Relaxed structures from a DFT study of AlMe2(OiPr) adsorbed on bare Mo(110)

They can include metastable forms and reference structures, such as a clean host or a free molecule. Learned potentials proposed many of the starting structures, and made any amorphous part.

A slab (AlC5H13Mo64O), relaxed in r2SCAN+rVV10 with the first 32 atoms held:
84
Lattice="10.8912 0 0 -3.6304 10.2683 0 0 0 31" pbc="T T F"
Mo 0.908 1.284 5
Mo 3.63 1.284 5
Mo 6.353 1.284 5
Mo 9.076 1.284 5
Mo 0 3.851 5
Mo 2.723 3.851 5
Mo 5.446 3.851 5
Mo 8.168 3.851 5
Mo -0.908 6.418 5
Mo 1.815 6.418 5
Mo 4.538 6.418 5
Mo 7.261 6.418 5
Mo -1.815 8.985 5
Mo 0.908 8.985 5
Mo 3.63 8.985 5
Mo 6.353 8.985 5
Mo 0 0 7.223
Mo 2.723 0 7.223
Mo 5.446 0 7.223
Mo 8.168 0 7.223
Mo -0.908 2.567 7.223
Mo 1.815 2.567 7.223
Mo 4.538 2.567 7.223
Mo 7.261 2.567 7.223
Mo -1.815 5.134 7.223
Mo 0.908 5.134 7.223
Mo 3.63 5.134 7.223
Mo 6.353 5.134 7.223
Mo -2.723 7.701 7.223
Mo 0 7.701 7.223
Mo 2.723 7.701 7.223
Mo 5.446 7.701 7.223
Mo 0.905 1.287 9.438
Mo 9.078 1.277 9.438
Mo -0.003 3.848 9.438
Mo 8.149 3.842 9.437
Mo 1.818 6.426 9.449
Mo 0.916 8.989 9.449
Mo 6.359 8.975 9.448
Mo 3.628 1.293 9.458
Mo 6.354 1.275 9.461
Mo 2.718 3.858 9.456
Mo 5.428 3.855 9.458
Mo -0.896 6.429 9.463
Mo 4.547 6.409 9.459
Mo 7.268 6.412 9.465
Mo -1.815 8.979 9.468
Mo 3.635 8.982 9.452
Mo 7.245 2.518 11.54
Mo 10.876 0.025 11.578
Mo 2.736 0.056 11.552
Mo -0.883 2.543 11.578
Mo 1.798 2.589 11.59
Mo 4.546 2.586 11.594
Mo 9.007 5.036 11.615
Mo 0.887 5.142 11.633
Mo 3.625 5.141 11.596
Mo 0.02 7.679 11.646
Mo 2.705 7.695 11.591
Mo 5.468 7.705 11.587
Mo -2.706 7.783 11.635
Mo 1.814 10.257 11.582
Mo 4.553 10.252 11.59
Mo 6.359 5.177 11.663
O -1.246 7.738 13.519
H 6.721 4.966 13.637
C 7.858 5.116 13.636
Al -0.67 5.979 13.789
H -1.315 9.767 13.842
H 8.142 4.238 14.227
H 7.906 5.994 14.298
C -1.251 8.853 14.469
H 0.897 8.866 14.606
H 7.498 8.75 14.666
C -2.506 8.777 15.306
C 0.029 8.895 15.27
C -0.381 5.446 15.647
H -0.477 4.359 15.72
H 0.067 9.828 15.835
H -2.495 7.885 15.937
H 0.631 5.698 15.975
H 0.086 8.064 15.973
H -2.575 9.653 15.953
H -1.085 5.888 16.358

A slab (AlC5H13Mo64O), relaxed in r2SCAN+rVV10 with the first 32 atoms held:
84
Lattice="10.8912 0 0 -3.6304 10.2683 0 0 0 31" pbc="T T F"
Mo 0.908 1.284 5
Mo 3.63 1.284 5
Mo 6.353 1.284 5
Mo 9.076 1.284 5
Mo 0 3.851 5
Mo 2.723 3.851 5
Mo 5.446 3.851 5
Mo 8.168 3.851 5
Mo -0.908 6.418 5
Mo 1.815 6.418 5
Mo 4.538 6.418 5
Mo 7.261 6.418 5
Mo -1.815 8.985 5
Mo 0.908 8.985 5
Mo 3.63 8.985 5
Mo 6.353 8.985 5
Mo 0 0 7.223
Mo 2.723 0 7.223
Mo 5.446 0 7.223
Mo 8.168 0 7.223
Mo -0.908 2.567 7.223
Mo 1.815 2.567 7.223
Mo 4.538 2.567 7.223
Mo 7.261 2.567 7.223
Mo -1.815 5.134 7.223
Mo 0.908 5.134 7.223
Mo 3.63 5.134 7.223
Mo 6.353 5.134 7.223
Mo -2.723 7.701 7.223
Mo 0 7.701 7.223
Mo 2.723 7.701 7.223
Mo 5.446 7.701 7.223
Mo 0.908 1.279 9.449
Mo 3.615 1.283 9.445
Mo 6.355 1.283 9.443
Mo 5.439 3.868 9.444
Mo 8.167 3.851 9.446
Mo -0.908 6.417 9.443
Mo 7.263 6.418 9.448
Mo -1.815 8.978 9.446
Mo 0.909 8.984 9.445
Mo 9.067 1.285 9.462
Mo 0.015 3.844 9.473
Mo 2.733 3.845 9.46
Mo 1.831 6.406 9.475
Mo 4.535 6.42 9.454
Mo 3.625 8.989 9.46
Mo 6.354 8.985 9.458
Mo 5.439 0.015 11.577
Mo 8.168 0.008 11.588
Mo 4.527 2.555 11.563
Mo 7.243 2.571 11.591
Mo 9.946 2.569 11.571
Mo 6.354 5.128 11.569
Mo 9.067 5.143 11.584
Mo 0.88 5.153 11.553
Mo -2.709 7.691 11.588
Mo -0.02 7.718 11.575
Mo 2.718 7.729 11.6
Mo 5.464 7.718 11.568
Mo -0.905 10.263 11.586
Mo 7.257 10.257 11.568
Mo 1.826 2.523 11.725
Mo 3.664 5.152 11.732
H 0.533 2.306 13.555
O 3.273 5.138 13.825
H 3.198 7.902 13.835
Al 3.294 3.304 13.937
C 1.336 2.763 14.178
H 5.392 6.808 14.3
H 1.659 7.13 14.398
H 0.88 3.652 14.626
C 2.702 7.331 14.651
C 3.469 6.056 14.922
H 1.478 1.998 14.95
C 4.942 6.306 15.166
H 5.477 5.37 15.329
H 5.409 2.907 15.378
C 4.341 2.704 15.489
H 2.73 8.004 15.511
H 4.232 1.622 15.609
H 3.035 5.564 15.802
H 5.078 6.947 16.039
H 4.003 3.172 16.42

A slab (AlC5H13Mo64O), relaxed in r2SCAN+rVV10 with the first 32 atoms held:
84
Lattice="10.8912 0 0 -3.6304 10.2683 0 0 0 31" pbc="T T F"
Mo 0.908 1.284 5
Mo 3.63 1.284 5
Mo 6.353 1.284 5
Mo 9.076 1.284 5
Mo 0 3.851 5
Mo 2.723 3.851 5
Mo 5.446 3.851 5
Mo 8.168 3.851 5
Mo -0.908 6.418 5
Mo 1.815 6.418 5
Mo 4.538 6.418 5
Mo 7.261 6.418 5
Mo -1.815 8.985 5
Mo 0.908 8.985 5
Mo 3.63 8.985 5
Mo 6.353 8.985 5
Mo 0 0 7.223
Mo 2.723 0 7.223
Mo 5.446 0 7.223
Mo 8.168 0 7.223
Mo -0.908 2.567 7.223
Mo 1.815 2.567 7.223
Mo 4.538 2.567 7.223
Mo 7.261 2.567 7.223
Mo -1.815 5.134 7.223
Mo 0.908 5.134 7.223
Mo 3.63 5.134 7.223
Mo 6.353 5.134 7.223
Mo -2.723 7.701 7.223
Mo 0 7.701 7.223
Mo 2.723 7.701 7.223
Mo 5.446 7.701 7.223
Mo 0.912 1.281 9.45
Mo 3.631 1.283 9.448
Mo 6.359 1.28 9.442
Mo 5.445 3.846 9.45
Mo 8.167 3.85 9.447
Mo -0.905 6.416 9.445
Mo 4.538 6.411 9.45
Mo 0.907 8.986 9.447
Mo 9.093 1.271 9.468
Mo -0.005 3.849 9.454
Mo 2.721 3.854 9.46
Mo 1.815 6.421 9.455
Mo 7.259 6.425 9.459
Mo -1.831 8.995 9.467
Mo 3.642 8.976 9.461
Mo 6.336 8.995 9.473
Mo 2.748 0.004 11.59
Mo 5.421 0.001 11.557
Mo -0.9 2.587 11.564
Mo 1.829 2.59 11.57
Mo 4.546 2.571 11.583
Mo 7.251 2.592 11.569
Mo -1.805 5.136 11.589
Mo 0.898 5.147 11.595
Mo 3.623 5.128 11.576
Mo 6.364 5.103 11.574
Mo -2.696 7.68 11.554
Mo 0.011 7.69 11.585
Mo 2.699 7.686 11.582
Mo 0.046 0.035 11.716
Mo 8.126 0.02 11.653
Mo 5.426 7.645 11.657
H 7.24 0.736 13.585
H 5.528 6.556 13.739
Al 5.744 9.27 13.811
O -3.553 10.093 13.872
H 2.746 0.429 14.017
H 1.134 2.346 14.206
C 7.901 0.23 14.339
C 5.726 7.394 14.444
H -1.274 9.115 14.758
H 8.294 1.066 14.926
H 6.685 7.145 14.908
H 3.558 9.923 14.939
C -1.364 10.195 14.877
C 0.821 0.356 14.986
C 0.664 1.86 15.071
H -0.387 2.153 15.085
H 4.921 7.3 15.181
H 2.832 0.239 15.758
H -3.247 10.169 15.886
H 1.148 2.244 15.971

A slab (AlC5H13Mo64O), relaxed in r2SCAN+rVV10 with the first 32 atoms held:
84
Lattice="10.8912 0 0 -3.6304 10.2683 0 0 0 31" pbc="T T F"
Mo 0.908 1.284 5
Mo 3.63 1.284 5
Mo 6.353 1.284 5
Mo 9.076 1.284 5
Mo 0 3.851 5
Mo 2.723 3.851 5
Mo 5.446 3.851 5
Mo 8.168 3.851 5
Mo -0.908 6.418 5
Mo 1.815 6.418 5
Mo 4.538 6.418 5
Mo 7.261 6.418 5
Mo -1.815 8.985 5
Mo 0.908 8.985 5
Mo 3.63 8.985 5
Mo 6.353 8.985 5
Mo 0 0 7.223
Mo 2.723 0 7.223
Mo 5.446 0 7.223
Mo 8.168 0 7.223
Mo -0.908 2.567 7.223
Mo 1.815 2.567 7.223
Mo 4.538 2.567 7.223
Mo 7.261 2.567 7.223
Mo -1.815 5.134 7.223
Mo 0.908 5.134 7.223
Mo 3.63 5.134 7.223
Mo 6.353 5.134 7.223
Mo -2.723 7.701 7.223
Mo 0 7.701 7.223
Mo 2.723 7.701 7.223
Mo 5.446 7.701 7.223
Mo 6.355 1.293 9.45
Mo 0.006 3.839 9.45
Mo 8.173 3.847 9.448
Mo -0.905 6.411 9.434
Mo 1.821 6.417 9.441
Mo -1.835 8.976 9.435
Mo 0.903 8.982 9.432
Mo 0.916 1.28 9.466
Mo 3.64 1.296 9.466
Mo 9.085 1.275 9.46
Mo 2.727 3.847 9.476
Mo 5.444 3.857 9.458
Mo 4.539 6.431 9.453
Mo 7.263 6.409 9.459
Mo 3.624 8.993 9.452
Mo 6.335 8.988 9.459
Mo 8.155 7.648 11.536
Mo 5.43 0.006 11.632
Mo 8.164 0.01 11.597
Mo -0.887 2.567 11.589
Mo 7.244 2.563 11.597
Mo 1.832 2.652 11.649
Mo -1.799 5.116 11.594
Mo 6.369 5.118 11.569
Mo 0.875 5.156 11.567
Mo 3.649 5.189 11.601
Mo 0.027 7.674 11.578
Mo 2.7 7.733 11.575
Mo 5.456 7.732 11.583
Mo -0.984 10.158 11.605
Mo 0 0.041 11.666
Mo 4.559 2.535 11.655
O 3.232 2.543 13.559
H -3.271 10.027 13.625
C -2.134 10.183 13.62
H 2.834 5.338 13.724
Al 3.867 0.799 13.775
H 4.594 4.804 13.751
H -1.848 9.299 14.201
H 1.547 0.785 14.289
C 3.638 4.836 14.307
H 1.09 3.738 14.608
C 3.217 3.447 14.713
H 3.81 5.479 15.172
C 1.841 3.423 15.341
H 3.96 3.045 15.411
C 4.161 0.363 15.659
H 1.58 2.426 15.697
H 0.612 9.546 15.771
H 5.102 0.789 16.019
H 1.806 4.109 16.19
H 3.364 0.704 16.326

A slab (AlC5H13Mo64O), relaxed in r2SCAN+rVV10 with the first 32 atoms held:
84
Lattice="10.8912 0 0 -3.6304 10.2683 0 0 0 31" pbc="T T F"
Mo 0.908 1.284 5
Mo 3.63 1.284 5
Mo 6.353 1.284 5
Mo 9.076 1.284 5
Mo 0 3.851 5
Mo 2.723 3.851 5
Mo 5.446 3.851 5
Mo 8.168 3.851 5
Mo -0.908 6.418 5
Mo 1.815 6.418 5
Mo 4.538 6.418 5
Mo 7.261 6.418 5
Mo -1.815 8.985 5
Mo 0.908 8.985 5
Mo 3.63 8.985 5
Mo 6.353 8.985 5
Mo 0 0 7.223
Mo 2.723 0 7.223
Mo 5.446 0 7.223
Mo 8.168 0 7.223
Mo -0.908 2.567 7.223
Mo 1.815 2.567 7.223
Mo 4.538 2.567 7.223
Mo 7.261 2.567 7.223
Mo -1.815 5.134 7.223
Mo 0.908 5.134 7.223
Mo 3.63 5.134 7.223
Mo 6.353 5.134 7.223
Mo -2.723 7.701 7.223
Mo 0 7.701 7.223
Mo 2.723 7.701 7.223
Mo 5.446 7.701 7.223
Mo 2.705 3.817 9.41
Mo -0.901 6.415 9.448
Mo 1.815 6.413 9.438
Mo 6.359 8.997 9.444
Mo 0.897 1.274 9.457
Mo 3.632 1.28 9.452
Mo 6.348 1.29 9.461
Mo 9.068 1.285 9.457
Mo 5.449 3.844 9.454
Mo -0.003 3.852 9.453
Mo 8.152 3.86 9.465
Mo 4.536 6.434 9.459
Mo 7.249 6.418 9.465
Mo -1.809 8.986 9.451
Mo 0.932 8.97 9.47
Mo 3.638 8.977 9.461
Mo 3.572 5.068 11.489
Mo 0.003 0.015 11.582
Mo 2.729 0.014 11.587
Mo 5.449 0.03 11.568
Mo 8.194 -0.001 11.571
Mo 1.823 2.563 11.571
Mo 4.543 2.576 11.614
Mo 7.244 2.606 11.595
Mo 9.976 2.576 11.592
Mo -1.803 5.138 11.585
Mo 0.89 5.131 11.601
Mo -2.679 7.721 11.553
Mo 0.015 7.687 11.572
Mo 5.44 7.716 11.62
Mo 6.372 5.168 11.69
Mo 2.744 7.671 11.788
O 5.828 6.623 13.515
H 2.163 8.581 13.644
Al 4.02 6.204 13.852
H 7.708 7.393 13.853
C 2.852 7.892 14.199
H 7.663 5.02 14.546
C 6.863 7.018 14.47
H 3.518 8.574 14.732
H 6.018 8.98 14.722
H 2.184 7.402 14.915
C 7.342 5.808 15.236
C 6.362 8.146 15.339
H 4.473 4.25 15.475
C 3.851 5.148 15.501
H 2.813 4.817 15.599
H 6.551 5.413 15.875
H 8.195 6.082 15.859
H 5.546 7.808 15.982
H 7.171 8.504 15.978
H 4.102 5.713 16.405

A slab (AlC5H13Mo64O), relaxed in r2SCAN+rVV10 with the first 32 atoms held:
84
Lattice="10.8912 0 0 -3.6304 10.2683 0 0 0 31" pbc="T T F"
Mo 0.908 1.284 5
Mo 3.63 1.284 5
Mo 6.353 1.284 5
Mo 9.076 1.284 5
Mo 0 3.851 5
Mo 2.723 3.851 5
Mo 5.446 3.851 5
Mo 8.168 3.851 5
Mo -0.908 6.418 5
Mo 1.815 6.418 5
Mo 4.538 6.418 5
Mo 7.261 6.418 5
Mo -1.815 8.985 5
Mo 0.908 8.985 5
Mo 3.63 8.985 5
Mo 6.353 8.985 5
Mo 0 0 7.223
Mo 2.723 0 7.223
Mo 5.446 0 7.223
Mo 8.168 0 7.223
Mo -0.908 2.567 7.223
Mo 1.815 2.567 7.223
Mo 4.538 2.567 7.223
Mo 7.261 2.567 7.223
Mo -1.815 5.134 7.223
Mo 0.908 5.134 7.223
Mo 3.63 5.134 7.223
Mo 6.353 5.134 7.223
Mo -2.723 7.701 7.223
Mo 0 7.701 7.223
Mo 2.723 7.701 7.223
Mo 5.446 7.701 7.223
Mo 3.622 1.285 9.449
Mo 2.734 3.858 9.448
Mo 5.457 3.87 9.426
Mo 8.171 3.853 9.447
Mo 0.898 8.987 9.448
Mo 6.346 8.97 9.441
Mo 0.918 1.277 9.466
Mo 6.358 1.285 9.45
Mo 9.084 1.282 9.459
Mo 0.011 3.838 9.465
Mo -0.908 6.41 9.451
Mo 1.815 6.417 9.453
Mo 4.534 6.419 9.459
Mo 7.262 6.427 9.457
Mo -1.822 8.979 9.455
Mo 3.63 8.985 9.452
Mo 0.019 0.017 11.615
Mo 5.481 0.032 11.585
Mo 8.166 0.003 11.579
Mo 4.537 2.572 11.586
Mo 7.27 2.553 11.602
Mo 9.958 2.579 11.623
Mo 0.897 5.134 11.581
Mo 3.611 5.12 11.6
Mo 6.338 5.111 11.571
Mo 9.079 5.119 11.584
Mo 0.015 7.675 11.581
Mo 2.734 7.703 11.591
Mo 5.445 7.705 11.589
Mo 8.144 7.702 11.569
Mo 1.835 2.544 11.67
Mo -0.876 10.2 11.68
C 0.243 1.704 13.348
H 0.247 0.656 13.736
H 1.216 2.131 13.721
Al 3.881 1.422 13.844
H -0.297 8.098 13.843
O -0.681 10.125 13.834
H -0.531 2.229 13.939
H -2.669 8.496 14.415
C -0.559 8.901 14.576
H 1.509 9.247 15.077
C -1.895 8.552 15.188
H 4.217 3.231 15.605
C 0.573 8.976 15.576
C 4.086 2.147 15.652
H -1.845 7.584 15.69
H -2.189 9.314 15.914
H 0.714 8 16.044
H 4.966 1.732 16.151
H 3.213 1.935 16.278
H 0.358 9.708 16.356

A slab (AlC5H13Mo64O), relaxed in r2SCAN+rVV10 with the first 32 atoms held:
84
Lattice="10.8912 0 0 -3.6304 10.2683 0 0 0 31" pbc="T T F"
Mo 0.908 1.284 5
Mo 3.63 1.284 5
Mo 6.353 1.284 5
Mo 9.076 1.284 5
Mo 0 3.851 5
Mo 2.723 3.851 5
Mo 5.446 3.851 5
Mo 8.168 3.851 5
Mo -0.908 6.418 5
Mo 1.815 6.418 5
Mo 4.538 6.418 5
Mo 7.261 6.418 5
Mo -1.815 8.985 5
Mo 0.908 8.985 5
Mo 3.63 8.985 5
Mo 6.353 8.985 5
Mo 0 0 7.223
Mo 2.723 0 7.223
Mo 5.446 0 7.223
Mo 8.168 0 7.223
Mo -0.908 2.567 7.223
Mo 1.815 2.567 7.223
Mo 4.538 2.567 7.223
Mo 7.261 2.567 7.223
Mo -1.815 5.134 7.223
Mo 0.908 5.134 7.223
Mo 3.63 5.134 7.223
Mo 6.353 5.134 7.223
Mo -2.723 7.701 7.223
Mo 0 7.701 7.223
Mo 2.723 7.701 7.223
Mo 5.446 7.701 7.223
Mo 6.368 1.286 9.433
Mo 5.461 3.875 9.411
Mo 8.17 3.851 9.446
Mo 7.269 6.422 9.45
Mo 3.624 9 9.444
Mo 0.919 1.282 9.478
Mo 3.615 1.276 9.451
Mo 9.075 1.282 9.452
Mo 0.001 3.839 9.45
Mo 2.714 3.863 9.465
Mo -0.904 6.407 9.454
Mo 1.819 6.413 9.461
Mo 4.528 6.428 9.467
Mo -1.824 8.986 9.451
Mo 0.902 8.988 9.458
Mo 6.344 8.982 9.456
Mo 4.598 2.65 11.505
Mo 7.269 2.549 11.598
Mo 9.963 2.597 11.567
Mo -1.788 5.136 11.596
Mo 0.926 5.147 11.631
Mo 3.651 5.113 11.646
Mo 6.349 5.145 11.568
Mo -2.715 7.685 11.576
Mo 2.683 7.681 11.637
Mo 5.44 7.672 11.575
Mo -0.074 7.758 11.587
Mo 1.796 10.242 11.629
Mo 7.213 10.247 11.597
Mo 4.489 10.26 11.578
Mo 1.784 2.532 11.676
Mo -0.879 10.263 11.673
C 2.404 5.977 13.36
O 2.289 1.236 13.553
H 10.428 0.666 13.731
Al 4.146 1.365 13.747
H 1.422 5.59 13.736
H 2.451 7.026 13.748
H 3.169 5.427 13.944
H -3.008 9.467 13.876
C 0.272 0.121 14.365
H 0.394 2.883 14.528
C 1.436 1.012 14.721
H 6.971 10.082 15.25
C 1.007 2.356 15.268
H 2.066 0.493 15.451
H 1.875 2.975 15.501
C 4.623 1.304 15.648
H 5.686 1.532 15.758
H 4.46 0.31 16.074
H 0.418 2.225 16.178
H 4.068 2.023 16.258

The free adsorbate (AlC5H13O), relaxed in r2SCAN+rVV10:
20
AlC5H13O
Al -1.29 0.021 -0.368
C -1.49 -1.304 1.05
H -2.522 -1.379 1.404
H -0.856 -1.097 1.916
H -1.207 -2.299 0.692
C -2.783 0.699 -1.407
H -3.402 -0.111 -1.804
H -2.458 1.316 -2.246
H -3.448 1.31 -0.789
C 1.998 -0.928 -0.297
C 1.567 0.53 -0.356
C 1.757 1.229 0.981
O 0.228 0.648 -0.783
H 3.058 -1.013 -0.051
H 1.83 -1.413 -1.26
H 1.428 -1.463 0.467
H 2.184 1.043 -1.106
H 1.426 2.266 0.917
H 1.173 0.725 1.756
H 2.806 1.219 1.285

A slab (AlC5H13Mo64O), relaxed in rev-vdW-DF2 with the first 32 atoms held:
84
Lattice="10.9054 0 0 -3.6351 10.2817 0 0 0 31.0403" pbc="T T F"
Mo 0.909 1.286 5.006
Mo 3.635 1.286 5.006
Mo 6.361 1.286 5.006
Mo 9.088 1.286 5.006
Mo 0 3.856 5.006
Mo 2.727 3.856 5.006
Mo 5.453 3.856 5.006
Mo 8.179 3.856 5.006
Mo -0.909 6.426 5.006
Mo 1.817 6.426 5.006
Mo 4.544 6.426 5.006
Mo 7.27 6.426 5.006
Mo -1.817 8.997 5.006
Mo 0.909 8.997 5.006
Mo 3.635 8.997 5.006
Mo 6.361 8.997 5.006
Mo 0 0 7.232
Mo 2.727 0 7.232
Mo 5.453 0 7.232
Mo 8.179 0 7.232
Mo -0.909 2.57 7.232
Mo 1.817 2.57 7.232
Mo 4.544 2.57 7.232
Mo 7.27 2.57 7.232
Mo -1.817 5.141 7.232
Mo 0.909 5.141 7.232
Mo 3.635 5.141 7.232
Mo 6.361 5.141 7.232
Mo -2.727 7.711 7.232
Mo 0 7.711 7.232
Mo 2.727 7.711 7.232
Mo 5.453 7.711 7.232
Mo 2.708 3.821 9.419
Mo 0.898 1.276 9.467
Mo 3.638 1.283 9.462
Mo 6.358 1.292 9.47
Mo 9.08 1.287 9.468
Mo -0.002 3.858 9.463
Mo 5.457 3.851 9.465
Mo 8.162 3.865 9.476
Mo -0.903 6.423 9.459
Mo 1.819 6.422 9.451
Mo 4.542 6.443 9.471
Mo 7.257 6.427 9.476
Mo -1.81 8.998 9.46
Mo 0.934 8.982 9.48
Mo 3.643 8.988 9.473
Mo 6.367 9.01 9.455
Mo 3.58 5.074 11.502
Mo 0.004 0.013 11.597
Mo 2.731 0.012 11.6
Mo 5.458 0.031 11.578
Mo 8.204 0.001 11.588
Mo 1.823 2.564 11.585
Mo 4.547 2.579 11.625
Mo 7.253 2.609 11.61
Mo 9.988 2.578 11.605
Mo -1.807 5.147 11.599
Mo 0.889 5.136 11.614
Mo -2.683 7.735 11.564
Mo 0.015 7.696 11.585
Mo 5.443 7.727 11.635
Mo 6.384 5.174 11.702
Mo 2.744 7.68 11.796
O 5.819 6.626 13.539
H 2.153 8.611 13.652
Al 3.988 6.216 13.877
H 7.711 7.386 13.881
C 2.824 7.909 14.228
C 6.857 7.02 14.505
H 7.644 5.008 14.592
H 6.024 9.004 14.735
H 3.498 8.589 14.771
H 2.131 7.43 14.94
C 7.327 5.808 15.282
C 6.362 8.165 15.364
H 4.438 4.217 15.462
C 3.811 5.119 15.51
H 2.764 4.787 15.598
H 6.531 5.418 15.932
H 8.19 6.082 15.906
H 5.538 7.844 16.02
H 7.182 8.527 16.003
H 4.064 5.674 16.429

A slab (AlC5H13Mo64O), relaxed in vdW-DF2 with the first 32 atoms held:
84
Lattice="11.1831 0 0 -3.7277 10.5435 0 0 0 31.8308" pbc="T T F"
Mo 0.932 1.318 5.134
Mo 3.727 1.318 5.134
Mo 6.523 1.318 5.134
Mo 9.319 1.318 5.134
Mo 0 3.954 5.134
Mo 2.796 3.954 5.134
Mo 5.592 3.954 5.134
Mo 8.387 3.954 5.134
Mo -0.932 6.59 5.134
Mo 1.864 6.59 5.134
Mo 4.66 6.59 5.134
Mo 7.456 6.59 5.134
Mo -1.864 9.226 5.134
Mo 0.932 9.226 5.134
Mo 3.727 9.226 5.134
Mo 6.523 9.226 5.134
Mo 0 0 7.417
Mo 2.796 0 7.417
Mo 5.592 0 7.417
Mo 8.387 0 7.417
Mo -0.932 2.636 7.417
Mo 1.864 2.636 7.417
Mo 4.66 2.636 7.417
Mo 7.456 2.636 7.417
Mo -1.864 5.272 7.417
Mo 0.932 5.272 7.417
Mo 3.727 5.272 7.417
Mo 6.523 5.272 7.417
Mo -2.796 7.907 7.417
Mo 0 7.907 7.417
Mo 2.796 7.907 7.417
Mo 5.592 7.907 7.417
Mo 0.926 1.315 9.71
Mo 3.724 1.32 9.703
Mo 6.52 1.319 9.708
Mo 9.316 1.317 9.713
Mo 2.794 3.939 9.689
Mo 0.003 3.956 9.712
Mo 5.592 3.951 9.71
Mo 8.39 3.954 9.706
Mo -0.93 6.588 9.703
Mo 1.868 6.588 9.715
Mo 4.646 6.603 9.724
Mo 7.431 6.605 9.719
Mo -1.861 9.228 9.7
Mo 0.944 9.219 9.708
Mo 3.749 9.204 9.731
Mo 6.526 9.225 9.701
Mo 0.019 0.025 11.884
Mo 2.797 0.005 11.892
Mo 5.59 0.026 11.865
Mo 8.403 0.016 11.872
Mo 1.88 2.643 11.895
Mo 4.654 2.645 11.901
Mo 7.463 2.642 11.9
Mo 10.247 2.642 11.906
Mo 3.715 5.245 11.897
Mo 6.534 5.247 11.872
Mo -1.857 5.271 11.899
Mo 0.914 5.258 11.897
Mo -2.779 7.918 11.869
Mo -0.023 7.902 11.868
Mo 2.781 7.871 11.996
Mo 5.629 7.936 12.073
H 1.878 8.68 14.083
O 5.615 7.781 14.23
Al 4.023 6.832 14.373
H 7.311 8.876 14.637
C 2.512 8.126 14.798
C 6.561 8.337 15.228
H 7.717 6.499 15.287
H 1.806 7.532 15.389
H 2.952 8.905 15.429
H 5.016 4.696 15.52
H 5.345 10.11 15.546
H 3.252 4.675 15.592
C 4.131 5.321 15.664
C 7.247 7.196 15.986
C 5.833 9.331 16.137
H 6.535 6.646 16.605
H 8.026 7.605 16.635
H 4.162 5.72 16.686
H 5.08 8.828 16.75
H 6.551 9.81 16.808

A slab (Mo64), relaxed in rev-vdW-DF2 with the first 32 atoms held:
64
Lattice="10.9054 0 0 -3.6351 10.2817 0 0 0 31.0403" pbc="T T F"
Mo 0.909 1.286 5.006
Mo 3.635 1.286 5.006
Mo 6.361 1.286 5.006
Mo 9.088 1.286 5.006
Mo 0 3.856 5.006
Mo 2.727 3.856 5.006
Mo 5.453 3.856 5.006
Mo 8.179 3.856 5.006
Mo -0.909 6.426 5.006
Mo 1.817 6.426 5.006
Mo 4.544 6.426 5.006
Mo 7.27 6.426 5.006
Mo -1.817 8.997 5.006
Mo 0.909 8.997 5.006
Mo 3.635 8.997 5.006
Mo 6.361 8.997 5.006
Mo 0 0 7.232
Mo 2.727 0 7.232
Mo 5.453 0 7.232
Mo 8.179 0 7.232
Mo -0.909 2.57 7.232
Mo 1.817 2.57 7.232
Mo 4.544 2.57 7.232
Mo 7.27 2.57 7.232
Mo -1.817 5.141 7.232
Mo 0.909 5.141 7.232
Mo 3.635 5.141 7.232
Mo 6.361 5.141 7.232
Mo -2.727 7.711 7.232
Mo 0 7.711 7.232
Mo 2.727 7.711 7.232
Mo 5.453 7.711 7.232
Mo 0.909 1.285 9.466
Mo 3.635 1.285 9.467
Mo 6.362 1.285 9.467
Mo 9.088 1.285 9.467
Mo 0 3.856 9.467
Mo 2.726 3.855 9.467
Mo 5.453 3.855 9.467
Mo 8.179 3.855 9.467
Mo -0.909 6.426 9.467
Mo 1.818 6.426 9.467
Mo 4.544 6.426 9.467
Mo 7.27 6.426 9.467
Mo -1.818 8.996 9.467
Mo 0.909 8.996 9.467
Mo 3.635 8.996 9.467
Mo 6.361 8.996 9.467
Mo 0 0 11.601
Mo 2.726 0 11.601
Mo 5.453 0 11.601
Mo 8.179 0 11.601
Mo -0.908 2.57 11.601
Mo 1.817 2.57 11.601
Mo 4.544 2.57 11.601
Mo 7.27 2.57 11.601
Mo -1.818 5.141 11.601
Mo 0.909 5.141 11.601
Mo 3.635 5.141 11.601
Mo 6.361 5.141 11.601
Mo -2.727 7.711 11.601
Mo 0 7.711 11.601
Mo 2.727 7.711 11.601
Mo 5.453 7.711 11.601
